Relaxed crystal structures

Dy4HgSe2 (Cmcm), relaxed in r2SCAN+rVV10:
{"group": "Cmcm", "cell": {"a": 4.016, "b": 13.052, "c": 13.844}, "sites": [["Dy", "4a", 0, 0, 0], ["Dy", "4c", 0, 0.4369, 0.25], ["Dy", "8f", 0, 0.2741, 0.6249], ["Hg", "4c", 0, 0.1089, 0.25], ["Se", "8f", 0, 0.3624, 0.0592]]}

Hg2SeS (P3121), relaxed in r2SCAN+rVV10:
{"group": "P3_121", "cell": {"a": 4.236, "c": 19.306}, "sites": [["Hg", "6c", 0.7092, -0.0019, 0.0812], ["S", "3a", 0.4948, 0, "1/3"], ["Se", "3b", 0.5113, 0, "5/6"]]}

Hg2SeS (P3121), relaxed in r2SCAN:
{"group": "P3_121", "cell": {"a": 4.351, "c": 19.528}, "sites": [["Hg", "6c", 0.7341, -0.0035, 0.0815], ["S", "3a", 0.4736, 0, "1/3"], ["Se", "3b", 0.4886, 0, "5/6"]]}

Y3HgSe2 (Immm), relaxed in r2SCAN+rVV10:
{"group": "Immm", "cell": {"a": 4.002, "b": 5.887, "c": 12.773}, "sites": [["Y", "2a", 0, 0, 0], ["Y", "4i", 0, 0, 0.3285], ["Hg", "2d", 0.5, 0, 0.5], ["Se", "4j", 0.5, 0, 0.1662]]}

Pm4HgSe3 (I4/mmm), relaxed in r2SCAN+rVV10:
{"group": "I4/mmm", "cell": {"a": 5.981, "c": 11.93}, "sites": [["Pm", "4c", 0, 0.5, 0], ["Pm", "4e", 0, 0, 0.2543], ["Hg", "2a", 0, 0, 0], ["Se", "2b", 0, 0, 0.5], ["Se", "4d", 0, 0.5, 0.25]]}

Dy4HgSe2 (R-3m), relaxed in r2SCAN+rVV10:
{"group": "R-3m", "cell": {"a": 3.88, "c": 42.053}, "sites": [["Hg", "3a", 0, 0, 0], ["Dy", "6c", 0, 0, 0.1331], ["Dy", "6c", 0, 0, 0.382], ["Se", "6c", 0, 0, 0.243]]}

Y3HgSe2 (P-3m1), relaxed in r2SCAN+rVV10:
{"group": "P-3m1", "cell": {"a": 4.011, "c": 10.771}, "sites": [["Hg", "1a", 0, 0, 0], ["Y", "2d", "1/3", "2/3", 0.1812], ["Se", "2d", "1/3", "2/3", 0.6569], ["Y", "1b", 0, 0, 0.5]]}
